Relaxed structures: P-3m1 CaMg2Bi2(0001) on Fd-3m Ge(111)

3 cells of CaMg2Bi2(0001) on 4 of Ge(111), with [01-10] along [10-1]; the film is strained by −2.4% and −2.4% in the plane and +1.6% along its normal. The learned potential PET-MAD placed the film on the substrate, for up to three pairs of terminations. DFT then relaxed up to 6 Å on each side of the interface, with the rest of the substrate held and the rest of the film rigid, and the same atoms of each slab alone.

The interface (18 Bi, 9 Ca, 56 Ge, 4 H and 18 Mg atoms), relaxed in r2SCAN+rVV10:
105
Lattice="8.0016 0 0 -4.0008 6.9296 0 0 0 60.48" pbc="T T F"
H 2.011 1.156 7.404
H 6.012 1.156 7.404
H 0.01 4.621 7.404
H 4.011 4.621 7.404
Ge 2.009 1.157 8.945
Ge 6.01 1.157 8.945
Ge 0.009 4.622 8.945
Ge 4.01 4.622 8.945
Ge 0.008 2.312 9.725
Ge 4.009 2.312 9.725
Ge -1.992 5.776 9.725
Ge 2.008 5.776 9.725
Ge 0.007 2.311 12.169
Ge 4.008 2.311 12.169
Ge -1.993 5.775 12.169
Ge 2.008 5.775 12.169
Ge 0.007 0.001 12.992
Ge 4.008 0.001 12.992
Ge -1.993 3.465 12.992
Ge 2.007 3.465 12.992
Ge 0 0 15.441
Ge 4.001 0 15.441
Ge -2 3.465 15.441
Ge 2 3.465 15.441
Ge 2 1.155 16.257
Ge 6.001 1.155 16.257
Ge 0 4.62 16.257
Ge 4.001 4.62 16.257
Ge 2 1.155 18.707
Ge 6.001 1.155 18.707
Ge 0 4.62 18.707
Ge 4.001 4.62 18.707
Ge 0 2.31 19.524
Ge 4.001 2.31 19.524
Ge -2 5.775 19.524
Ge 2 5.775 19.524
Ge 0 2.31 21.974
Ge 4.001 2.31 21.974
Ge -2 5.775 21.974
Ge 2 5.775 21.974
Ge 0 0 22.791
Ge 4.001 0 22.791
Ge -2 3.465 22.791
Ge 2 3.465 22.791
Ge 3.985 0.015 25.25
Ge -1.989 3.473 25.249
Ge 1.993 3.461 25.265
Ge 3.994 6.911 25.252
Ge 5.989 1.163 26.035
Ge 1.972 1.153 26.088
Ge -0.003 4.644 26.072
Ge 4.002 4.604 26.079
Ge 6.021 1.141 28.492
Ge 0.049 4.597 28.539
Ge 1.978 1.178 28.568
Ge 3.97 4.587 28.554
Ge -1.996 5.756 29.347
Ge -0.032 2.304 29.404
Ge 4.026 2.28 29.353
Ge 2.001 5.798 29.389
Mg 3.459 1.321 31.807
Mg -0.608 3.229 31.833
Mg 3.069 5.822 31.826
Bi -2.027 5.77 32.197
Bi 1.991 3.451 32.948
Bi 5.958 1.155 33.105
Ca 0.681 1.119 34.674
Ca 4.648 3.523 34.681
Ca 0.591 5.734 34.672
Bi 3.312 1.15 36.559
Bi -0.696 3.455 36.566
Bi 3.304 5.774 36.564
Mg 5.976 1.154 37.597
Mg 1.975 3.463 37.597
Mg -2.026 5.773 37.597
Mg 3.308 1.151 39.545
Mg -0.693 3.461 39.545
Mg 3.308 5.77 39.545
Bi 5.976 1.152 40.576
Bi 1.975 3.462 40.576
Bi -2.026 5.772 40.576
Ca 0.641 1.153 42.455
Ca 4.642 3.463 42.455
Ca 0.641 5.773 42.455
Bi 3.309 1.153 44.334
Bi -0.692 3.463 44.334
Bi 3.309 5.773 44.334
Mg 5.976 1.154 45.366
Mg 1.975 3.463 45.366
Mg -2.026 5.773 45.366
Mg 3.308 1.151 47.314
Mg -0.693 3.461 47.314
Mg 3.308 5.77 47.314
Bi 5.976 1.152 48.346
Bi 1.975 3.462 48.346
Bi -2.026 5.772 48.346
Ca 0.645 1.154 50.235
Ca 4.645 3.463 50.235
Ca 0.645 5.773 50.235
Bi 3.308 1.154 52.224
Bi -0.693 3.464 52.224
Bi 3.308 5.774 52.224
Mg 5.973 1.156 52.952
Mg 1.972 3.465 52.952
Mg -2.029 5.775 52.952

The strained slab of P-3m1 CaMg2Bi2(0001) alone (18 Bi, 9 Ca and 18 Mg atoms), relaxed in r2SCAN+rVV10:
45
Lattice="8.0016 0 0 -4.0008 6.9296 0 0 0 34.56" pbc="T T F"
Mg 3.308 1.143 6.781
Mg -0.694 3.453 6.78
Mg 3.307 5.764 6.781
Bi 5.976 1.142 7.511
Bi 1.975 3.452 7.506
Bi -2.026 5.762 7.508
Ca 0.644 1.139 9.498
Ca 4.644 3.451 9.498
Ca 0.642 5.759 9.498
Bi 3.309 1.144 11.387
Bi -0.691 3.454 11.387
Bi 3.309 5.764 11.387
Mg 5.977 1.146 12.424
Mg 1.976 3.456 12.424
Mg -2.025 5.766 12.424
Mg 3.309 1.143 14.372
Mg -0.692 3.453 14.372
Mg 3.309 5.763 14.372
Bi 5.977 1.145 15.403
Bi 1.976 3.455 15.403
Bi -2.025 5.764 15.403
Ca 0.642 1.146 17.282
Ca 4.643 3.455 17.282
Ca 0.642 5.765 17.282
Bi 3.31 1.146 19.161
Bi -0.691 3.456 19.161
Bi 3.31 5.766 19.161
Mg 5.977 1.146 20.193
Mg 1.976 3.456 20.193
Mg -2.025 5.766 20.193
Mg 3.309 1.143 22.142
Mg -0.692 3.453 22.142
Mg 3.309 5.763 22.142
Bi 5.977 1.145 23.173
Bi 1.976 3.455 23.173
Bi -2.025 5.764 23.173
Ca 0.645 1.146 25.062
Ca 4.646 3.456 25.062
Ca 0.645 5.766 25.062
Bi 3.308 1.146 27.051
Bi -0.693 3.456 27.051
Bi 3.308 5.766 27.051
Mg 5.973 1.148 27.78
Mg 1.972 3.458 27.78
Mg -2.028 5.768 27.78
